Relaxed structures: R-3m CaCN2(01-12) on Pm-3m KMgF3(100)

3 cells of CaCN2(01-12) on 4 of KMgF3(100), with [01-1-1] along [011]; the film is strained by +3.9% and +1.6% in the plane and −2.4% along its normal. The learned potential PET-MAD placed the film on the substrate, for up to three pairs of terminations. DFT then relaxed up to 6 Å on each side of the interface, with the rest of the substrate held and the rest of the film rigid, and the same atoms of each slab alone.

The interface (21 C, 21 Ca, 60 F, 20 K, 20 Mg and 42 N atoms), relaxed in r2SCAN+rVV10:
184
Lattice="3.95 3.95 0 -7.9 7.9 0 0 0 51.2" pbc="T T F"
F 1.971 1.975 6.784
F -1.979 5.925 6.784
F 1.971 5.925 6.784
F -1.979 9.875 6.784
K -0.001 3.949 6.859
K 3.949 3.949 6.859
K -3.951 7.899 6.859
K -0.001 7.899 6.859
F -0.002 1.975 8.778
Mg 1.972 1.975 8.763
F -1.976 3.95 8.78
F 1.974 3.95 8.78
F -3.952 5.925 8.778
Mg -1.978 5.925 8.763
F -0.002 5.925 8.778
Mg 1.972 5.925 8.763
F -5.926 7.9 8.78
F -1.976 7.9 8.78
F -3.952 9.875 8.778
Mg -1.978 9.875 8.763
F 1.973 1.975 10.756
K -0.003 3.946 10.768
K 3.947 3.946 10.768
F -1.977 5.925 10.756
F 1.973 5.925 10.756
K -3.953 7.896 10.768
K -0.003 7.896 10.768
F -1.977 9.875 10.756
Mg -1.975 1.975 12.742
F 0 1.975 12.742
Mg 1.975 1.975 12.742
F -1.975 3.95 12.742
F 1.975 3.95 12.742
Mg -5.925 5.925 12.742
F -3.95 5.925 12.742
Mg -1.975 5.925 12.742
F 0 5.925 12.742
F -5.925 7.9 12.742
F -1.975 7.9 12.742
F -3.95 9.875 12.742
K 0 0 14.717
F -1.975 1.975 14.717
F 1.975 1.975 14.717
K -3.95 3.95 14.717
K 0 3.95 14.717
F -5.925 5.925 14.717
F -1.975 5.925 14.717
K -3.95 7.9 14.717
Mg -1.975 1.975 16.692
F 0 1.975 16.692
Mg 1.975 1.975 16.692
F -1.975 3.95 16.692
F 1.975 3.95 16.692
Mg -5.925 5.925 16.692
F -3.95 5.925 16.692
Mg -1.975 5.925 16.692
F 0 5.925 16.692
F -5.925 7.9 16.692
F -1.975 7.9 16.692
F -3.95 9.875 16.692
K 0 0 18.667
F -1.975 1.975 18.667
F 1.975 1.975 18.667
K -3.95 3.95 18.667
K 0 3.95 18.667
F -5.925 5.925 18.667
F -1.975 5.925 18.667
K -3.95 7.9 18.667
Mg -5.917 5.934 20.597
F -3.937 5.922 20.592
F -5.928 7.914 20.591
Mg -1.969 1.981 20.695
F -0.009 1.979 20.658
Mg 1.96 1.978 20.671
F -1.97 3.942 20.657
F 1.969 3.956 20.721
Mg -1.972 5.91 20.67
F 0.006 5.919 20.719
F -1.967 7.894 20.67
F -3.957 9.884 20.67
F -5.816 6.039 22.508
K -3.953 7.898 22.546
K -0.036 0.043 22.669
F 1.886 1.893 22.68
K -3.906 3.916 22.666
F -2.054 5.835 22.677
F -1.905 2.046 22.756
K 0.004 3.955 22.783
F -1.995 7.957 24.322
F -3.894 9.854 24.328
Mg -2.004 9.845 24.369
F 2.008 3.915 24.609
F -0.037 5.96 24.608
Mg -2.009 6.06 24.672
Mg -5.792 9.843 24.676
Mg 1.921 5.874 24.793
F -4.049 5.982 24.779
F -5.867 7.799 24.791
F 0.057 1.912 24.939
F -2.041 4.01 24.938
N -2.295 6.623 26.818
N -5.237 9.568 26.822
Ca -4.778 7.087 27.008
N 1.814 5.774 27.112
C -1.556 7.56 27.122
C -4.302 10.31 27.125
Ca 0.292 1.656 27.228
Ca -2.311 4.253 27.224
C 0.931 4.894 27.24
N 0.084 4.05 27.392
N -0.834 8.505 27.426
N -3.36 11.035 27.43
N -4.872 6.992 29.492
N 0.309 1.655 29.66
N -2.311 4.273 29.657
Ca 1.792 5.759 29.894
C -4.052 7.815 29.892
Ca -0.796 8.475 29.895
Ca -3.392 11.072 29.896
C 1.158 2.489 29.969
C -1.481 5.126 29.967
N 2.012 3.321 30.276
N -0.653 5.984 30.274
N -3.229 8.643 30.281
N 1.977 5.907 32.312
N -0.656 8.541 32.312
N -3.29 11.174 32.312
C -1.198 2.818 32.736
Ca 2.095 3.475 32.738
C -3.831 5.452 32.736
Ca -0.538 6.109 32.738
C -6.465 8.085 32.736
Ca -3.172 8.742 32.738
N -0.423 3.679 33.163
N -3.057 6.312 33.163
N -5.69 8.945 33.163
N 2.376 3.673 35.161
N -0.257 6.306 35.161
N -2.891 8.939 35.161
Ca -0.14 3.874 35.586
C 3.151 4.534 35.585
Ca -2.773 6.508 35.586
C 0.518 7.167 35.585
Ca -5.406 9.141 35.586
C -2.116 9.8 35.585
N -0.024 1.444 36.012
N -2.658 4.078 36.012
N -5.291 6.711 36.012
N 0.141 4.072 38.009
N -2.492 6.705 38.009
N -5.125 9.338 38.009
Ca 0.259 1.64 38.435
Ca -2.374 4.273 38.435
C 0.916 4.933 38.433
Ca -5.007 6.906 38.435
C -1.717 7.566 38.433
C -4.35 10.199 38.433
N 1.691 5.793 38.86
N -0.942 8.426 38.86
N -3.576 11.06 38.86
N 0.363 1.803 40.904
N -2.27 4.436 40.904
N -4.903 7.07 40.904
C 1.193 2.636 41.261
C -1.441 5.269 41.261
Ca 1.856 5.931 41.321
C -4.074 7.902 41.261
Ca -0.777 8.564 41.321
Ca -3.41 11.197 41.321
N 2.023 3.468 41.614
N -0.61 6.102 41.614
N -3.244 8.735 41.614
N 1.881 5.958 43.844
N -0.752 8.591 43.844
N -3.386 11.224 43.844
Ca 2.04 3.485 44.023
Ca -0.593 6.119 44.023
Ca -3.226 8.752 44.023
C -1.21 2.867 44.103
C -3.844 5.5 44.103
C -6.477 8.134 44.103
N -0.364 3.717 44.324
N -2.997 6.35 44.324
N -5.63 8.984 44.324

The strained slab of R-3m CaCN2(01-12) alone (21 C, 21 Ca and 42 N atoms), relaxed in r2SCAN+rVV10:
84
Lattice="3.95 3.95 0 -7.9 7.9 0 0 0 30.72" pbc="T T F"
N 0.121 4.091 6.692
N -2.512 6.724 6.692
N -5.145 9.357 6.692
C 0.973 4.942 6.897
C -1.66 7.576 6.897
C -4.294 10.209 6.898
Ca 0.359 1.696 6.961
Ca -2.274 4.329 6.961
Ca -4.907 6.962 6.961
N 1.835 5.805 7.134
N -0.798 8.438 7.134
N -3.432 11.072 7.134
N 0.356 1.694 9.364
N -2.277 4.327 9.364
N -4.911 6.961 9.364
Ca 1.841 5.816 9.65
Ca -0.793 8.449 9.65
Ca -3.426 11.083 9.65
C 1.188 2.531 9.711
C -1.445 5.164 9.711
C -4.078 7.797 9.711
N 2.021 3.369 10.053
N -0.612 6.002 10.053
N -3.245 8.635 10.053
N -1.944 1.999 12.09
N -4.578 4.633 12.09
N -7.211 7.266 12.09
C -1.169 2.86 12.514
Ca 2.124 3.517 12.516
C -3.803 5.494 12.514
Ca -0.51 6.151 12.516
C -6.436 8.127 12.514
Ca -3.143 8.784 12.516
N -0.395 3.721 12.941
N -3.028 6.354 12.941
N -5.662 8.987 12.941
N 2.404 3.715 14.939
N -0.229 6.348 14.939
N -2.862 8.981 14.939
Ca -0.111 3.916 15.364
C 3.179 4.576 15.363
Ca -2.744 6.55 15.364
C 0.546 7.209 15.363
Ca -5.378 9.183 15.364
C -2.087 9.842 15.363
N 0.004 1.486 15.789
N -2.629 4.12 15.789
N -5.263 6.753 15.789
N 0.17 4.114 17.787
N -2.463 6.747 17.787
N -5.097 9.38 17.787
Ca 0.288 1.682 18.213
Ca -2.346 4.315 18.213
C 0.945 4.974 18.211
Ca -4.979 6.948 18.213
C -1.688 7.608 18.211
C -4.322 10.241 18.211
N 1.719 5.835 18.638
N -0.914 8.468 18.638
N -3.547 11.102 18.638
N 0.392 1.845 20.681
N -2.242 4.478 20.681
N -4.875 7.112 20.681
C 1.221 2.678 21.039
C -1.412 5.311 21.039
C -4.046 7.944 21.039
Ca 1.885 5.973 21.099
Ca -0.749 8.606 21.099
Ca -3.382 11.239 21.099
N 2.051 3.51 21.392
N -0.582 6.144 21.392
N -3.215 8.777 21.392
N -2.041 2.05 23.622
N -4.674 4.683 23.622
N -7.307 7.316 23.622
Ca 2.069 3.527 23.801
Ca -0.564 6.16 23.801
Ca -3.198 8.794 23.801
C -1.182 2.909 23.881
C -3.815 5.542 23.881
C -6.449 8.176 23.881
N -0.335 3.759 24.102
N -2.969 6.392 24.102
N -5.602 9.025 24.102

The interface (21 C, 21 Ca, 60 F, 20 K, 20 Mg and 42 N atoms), relaxed in r2SCAN+rVV10:
184
Lattice="3.95 3.95 0 -7.9 7.9 0 0 0 51.2" pbc="T T F"
F -0.003 1.976 6.686
F -1.984 3.95 6.686
F 1.966 3.95 6.686
F -3.953 5.926 6.686
F -0.003 5.926 6.686
F -5.934 7.899 6.686
F -1.984 7.899 6.686
F -3.953 9.876 6.686
Mg 1.971 1.976 6.795
Mg -1.979 5.926 6.795
Mg 1.971 5.926 6.795
Mg -1.979 9.876 6.795
F 1.974 1.975 8.734
K -0.003 3.949 8.68
K 3.947 3.949 8.68
F -1.976 5.925 8.734
F 1.974 5.925 8.734
K -3.953 7.899 8.68
K -0.003 7.899 8.68
F -1.976 9.875 8.734
Mg -1.974 1.976 10.715
F -0.002 1.975 10.707
Mg 1.976 1.976 10.715
F -1.979 3.951 10.708
F 1.971 3.95 10.708
Mg -5.924 5.926 10.715
F -3.952 5.925 10.707
Mg -1.974 5.926 10.715
F -0.002 5.925 10.707
F -5.929 7.901 10.708
F -1.979 7.901 10.708
F -3.952 9.875 10.707
K 0 0 12.696
F -1.975 1.975 12.696
F 1.975 1.975 12.696
K -3.95 3.95 12.696
K 0 3.95 12.696
F -5.925 5.925 12.696
F -1.975 5.925 12.696
K -3.95 7.9 12.696
Mg -1.975 1.975 14.671
F 0 1.975 14.671
Mg 1.975 1.975 14.671
F -1.975 3.95 14.671
F 1.975 3.95 14.671
Mg -5.925 5.925 14.671
F -3.95 5.925 14.671
Mg -1.975 5.925 14.671
F 0 5.925 14.671
F -5.925 7.9 14.671
F -1.975 7.9 14.671
F -3.95 9.875 14.671
K 0 0 16.646
F -1.975 1.975 16.646
F 1.975 1.975 16.646
K -3.95 3.95 16.646
K 0 3.95 16.646
F -5.925 5.925 16.646
F -1.975 5.925 16.646
K -3.95 7.9 16.646
Mg -1.975 1.975 18.621
F 0 1.975 18.621
Mg 1.975 1.975 18.621
F -1.975 3.95 18.621
F 1.975 3.95 18.621
Mg -5.925 5.925 18.621
F -3.95 5.925 18.621
Mg -1.975 5.925 18.621
F 0 5.925 18.621
F -5.925 7.9 18.621
F -1.975 7.9 18.621
F -3.95 9.875 18.621
F -1.94 1.964 20.61
F 1.967 1.966 20.638
K 0.005 3.942 20.602
K -3.949 3.951 20.571
F -1.99 5.908 20.582
F -5.935 5.959 20.61
K -7.897 7.901 20.605
K -3.957 7.904 20.602
Mg -1.966 5.932 22.549
F 0.009 5.919 22.489
F -1.978 7.907 22.487
F -1.967 3.938 22.564
F 1.986 3.97 22.614
F -3.959 5.931 22.562
Mg 1.952 5.928 22.616
Mg -1.97 9.849 22.617
Mg -5.91 9.887 22.645
F -3.929 9.883 22.614
F -0.017 1.976 22.666
F -5.923 7.881 22.667
K -3.933 3.962 24.355
F -1.905 5.995 24.449
K 0.045 0.049 24.458
K -0.059 3.933 24.592
K -3.965 7.841 24.59
F -5.862 9.935 24.577
F 1.756 5.981 24.704
F -1.912 9.649 24.703
N -3.006 4.868 26.995
N -0.292 2.193 27.143
N -5.68 7.583 27.15
C -2.15 5.724 27.191
Ca 1.241 6.388 27.171
Ca -1.488 9.116 27.173
C 0.554 3.047 27.351
N -1.287 6.587 27.419
C -4.826 8.429 27.357
N 1.392 3.939 27.549
N -3.934 9.267 27.551
Ca -4.082 11.692 27.569
N 1.197 6.431 29.653
N -1.442 9.07 29.654
Ca -1.266 6.609 29.947
N -4.092 11.681 29.902
C -1.933 3.317 30.027
Ca 1.327 3.994 30.049
C -4.56 5.944 30.028
Ca -3.882 9.205 30.05
C -7.194 8.582 30.169
N -1.109 4.154 30.399
N -3.727 6.772 30.399
N -6.346 9.433 30.427
N 1.513 4.08 32.443
N -1.12 6.714 32.443
N -3.753 9.347 32.443
Ca 1.631 1.649 32.868
Ca -1.002 4.282 32.868
C 2.288 4.941 32.867
Ca -3.636 6.915 32.868
C -0.345 7.575 32.867
C -2.978 10.208 32.867
N -0.887 1.852 33.294
N -3.521 4.485 33.294
N -6.154 7.118 33.294
N -0.721 4.479 35.291
N -3.355 7.112 35.291
N -5.988 9.746 35.291
Ca -0.604 2.047 35.717
C 2.687 2.707 35.715
Ca -3.237 4.681 35.717
C 0.054 5.34 35.715
Ca -5.87 7.314 35.717
C -2.58 7.973 35.715
N 3.461 3.567 36.142
N 0.828 6.201 36.142
N -1.805 8.834 36.142
N -0.323 2.245 38.14
N -2.956 4.878 38.14
N -5.589 7.511 38.14
C 0.452 3.106 38.564
Ca 3.745 3.763 38.565
C -2.181 5.739 38.564
Ca 1.112 6.396 38.565
C -4.814 8.372 38.564
Ca -1.521 9.029 38.565
N 1.227 3.966 38.991
N -1.406 6.599 38.991
N -4.04 9.233 38.991
N 3.849 3.926 41.034
N 1.216 6.559 41.034
N -1.417 9.193 41.034
C 0.729 0.809 41.392
C -1.905 3.442 41.392
C -4.538 6.075 41.392
Ca 1.392 4.104 41.452
Ca -1.241 6.737 41.452
Ca -3.874 9.37 41.452
N 1.559 1.641 41.745
N -1.074 4.275 41.745
N -3.708 6.908 41.745
N 1.417 4.131 43.974
N -1.216 6.764 43.974
N -3.85 9.397 43.974
Ca 1.576 1.658 44.154
Ca -1.057 4.292 44.154
C 2.276 4.99 44.234
Ca -3.69 6.925 44.154
C -0.358 7.623 44.234
C -2.991 10.257 44.234
N -0.828 1.89 44.454
N -3.461 4.523 44.454
N -6.095 7.157 44.454
